Relaxed structures from a DFT study of CH3CC adsorbed on Al/Ni-terminated NiAl(110)

They can include metastable forms and reference structures, such as a clean host or a free molecule. Learned potentials proposed many of the starting structures, and made any amorphous part.

A slab (Al32C3H3Ni32), relaxed in rev-vdW-DF2 with the first 32 atoms held:
70
Lattice="9.9787 0 0 -3.3262 9.408 0 0 0 22.5" pbc="T T F"
Ni 0 0 6
Al 2.495 0 6
Ni 4.989 0 6
Al 7.484 0 6
Al -0.832 2.352 6
Ni 1.663 2.352 6
Al 4.158 2.352 6
Ni 6.652 2.352 6
Ni -1.663 4.704 6
Al 0.832 4.704 6
Ni 3.326 4.704 6
Al 5.821 4.704 6
Al -2.495 7.056 6
Ni 0 7.056 6
Al 2.495 7.056 6
Ni 4.989 7.056 6
Al 0.832 1.176 8.037
Ni 3.326 1.176 8.037
Al 5.821 1.176 8.037
Ni 8.316 1.176 8.037
Ni 0 3.528 8.037
Al 2.495 3.528 8.037
Ni 4.989 3.528 8.037
Al 7.484 3.528 8.037
Al -0.832 5.88 8.037
Ni 1.663 5.88 8.037
Al 4.158 5.88 8.037
Ni 6.653 5.88 8.037
Ni -1.663 8.232 8.037
Al 0.832 8.232 8.037
Ni 3.326 8.232 8.037
Al 5.821 8.232 8.037
Ni 4.985 0.009 10.013
Al 7.467 0.012 10.04
Al 9.137 2.349 10.027
Ni 1.655 2.364 10.018
Ni 6.643 2.354 10.013
Al 0.833 4.703 10.04
Ni 3.312 4.708 10.018
Al 2.494 7.066 10.027
Al 2.487 0.001 10.07
Al 4.152 2.356 10.05
Ni -1.663 4.727 10.072
Al 5.818 4.711 10.07
Ni -0.022 7.049 10.072
Al -2.493 7.055 10.123
Ni 5.005 7.075 10.061
Ni 6.639 9.387 10.06
Ni -0.005 3.484 11.944
Ni 1.703 5.899 11.944
Ni 3.335 1.214 11.983
Ni 8.294 1.202 11.955
Ni 4.956 3.508 11.984
Ni 3.295 8.244 11.955
Al 0.824 1.228 12.141
Al 7.464 3.495 12.134
Ni 6.53 5.783 12.105
Al 4.106 5.87 12.141
Al 0.857 8.262 12.134
Ni -1.611 8.379 12.105
Al 5.809 1.184 12.17
Al 2.484 3.536 12.172
Al -0.677 5.77 12.186
Al 5.725 8.3 12.153
C -2.04 6.733 13.111
C 6.926 7.465 13.612
C 6.589 7.716 15.064
H 5.735 8.396 15.18
H 6.347 6.761 15.556
H -2.518 8.152 15.576

A slab (Al32C3H3Ni32), relaxed in rev-vdW-DF2 with the first 32 atoms held:
70
Lattice="9.9787 0 0 -3.3262 9.408 0 0 0 22.5" pbc="T T F"
Ni 0 0 6
Al 2.495 0 6
Ni 4.989 0 6
Al 7.484 0 6
Al -0.832 2.352 6
Ni 1.663 2.352 6
Al 4.158 2.352 6
Ni 6.652 2.352 6
Ni -1.663 4.704 6
Al 0.832 4.704 6
Ni 3.326 4.704 6
Al 5.821 4.704 6
Al -2.495 7.056 6
Ni 0 7.056 6
Al 2.495 7.056 6
Ni 4.989 7.056 6
Al 0.832 1.176 8.037
Ni 3.326 1.176 8.037
Al 5.821 1.176 8.037
Ni 8.316 1.176 8.037
Ni 0 3.528 8.037
Al 2.495 3.528 8.037
Ni 4.989 3.528 8.037
Al 7.484 3.528 8.037
Al -0.832 5.88 8.037
Ni 1.663 5.88 8.037
Al 4.158 5.88 8.037
Ni 6.653 5.88 8.037
Ni -1.663 8.232 8.037
Al 0.832 8.232 8.037
Ni 3.326 8.232 8.037
Al 5.821 8.232 8.037
Al 7.481 0.004 10.041
Al 9.145 2.346 10.042
Al 4.163 2.366 10.04
Ni 6.663 2.35 10.014
Al 0.825 4.71 10.031
Ni 3.319 4.717 10.014
Al 5.818 4.705 10.042
Ni 8.316 4.683 10.015
Al 7.474 7.04 10.042
Al 2.494 7.06 10.041
Ni 4.97 7.055 10.01
Ni 0.025 0 10.082
Ni 1.651 2.345 10.055
Ni 0.01 7.087 10.069
Ni 1.632 9.398 10.093
Al 2.492 0.006 10.154
Ni 1.66 5.872 11.945
Ni 8.313 1.181 11.97
Ni -0.004 3.54 11.956
Ni 5.008 3.566 11.975
Ni 6.617 5.838 11.978
Ni 3.329 8.241 11.961
Ni 3.459 1.396 12.08
Al 2.493 3.608 12.142
Al -0.847 5.833 12.123
Ni -1.85 8.051 12.075
Al 5.743 8.205 12.149
Al 0.773 1.239 12.193
Al 5.876 1.208 12.151
Al 7.484 3.527 12.175
Al 4.147 5.887 12.173
Al 0.907 8.183 12.224
C 2.254 0.212 13.011
C -0.486 8.573 13.65
C -0.579 8.142 15.082
H -0.277 7.092 15.206
H -1.603 8.272 15.469
H 0.099 8.758 15.696

A slab (Al32C3H3Ni32), relaxed in rev-vdW-DF2 with the first 32 atoms held:
70
Lattice="9.9787 0 0 -3.3262 9.408 0 0 0 22.5" pbc="T T F"
Ni 0 0 6
Al 2.495 0 6
Ni 4.989 0 6
Al 7.484 0 6
Al -0.832 2.352 6
Ni 1.663 2.352 6
Al 4.158 2.352 6
Ni 6.652 2.352 6
Ni -1.663 4.704 6
Al 0.832 4.704 6
Ni 3.326 4.704 6
Al 5.821 4.704 6
Al -2.495 7.056 6
Ni 0 7.056 6
Al 2.495 7.056 6
Ni 4.989 7.056 6
Al 0.832 1.176 8.037
Ni 3.326 1.176 8.037
Al 5.821 1.176 8.037
Ni 8.316 1.176 8.037
Ni 0 3.528 8.037
Al 2.495 3.528 8.037
Ni 4.989 3.528 8.037
Al 7.484 3.528 8.037
Al -0.832 5.88 8.037
Ni 1.663 5.88 8.037
Al 4.158 5.88 8.037
Ni 6.653 5.88 8.037
Ni -1.663 8.232 8.037
Al 0.832 8.232 8.037
Ni 3.326 8.232 8.037
Al 5.821 8.232 8.037
Al 2.499 0.001 10.041
Al 7.496 0.009 10.04
Al -0.83 2.349 10.042
Ni 1.669 2.333 10.01
Al 4.162 2.351 10.041
Ni 6.647 2.361 10.014
Al 0.819 4.689 10.042
Al 5.816 4.7 10.042
Ni 8.296 4.697 10.015
Al -2.487 7.052 10.031
Ni -3.311 9.406 10.014
Ni 3.318 4.727 10.082
Ni 4.987 7.042 10.055
Ni 0.026 7.075 10.069
Ni 1.664 9.375 10.093
Al 2.501 7.055 10.153
Ni -1.669 8.226 11.945
Ni 3.334 1.182 11.961
Ni 8.345 1.206 11.975
Ni -0.027 3.481 11.977
Ni 4.995 3.527 11.97
Ni 6.665 5.88 11.956
Al 2.495 3.446 12.149
Ni 1.555 5.644 12.075
Al -0.87 5.85 12.123
Al 5.897 8.257 12.142
Ni 3.489 8.43 12.079
Al 0.842 1.168 12.173
Al 5.833 1.239 12.151
Al 7.483 3.527 12.175
Al 4.237 5.846 12.193
Al 0.761 8.287 12.224
C 2.775 6.899 13.012
C 1.593 7.102 13.651
C 1.216 6.87 15.082
H 0.126 6.811 15.206
H 1.675 5.946 15.467
H 1.577 7.712 15.698
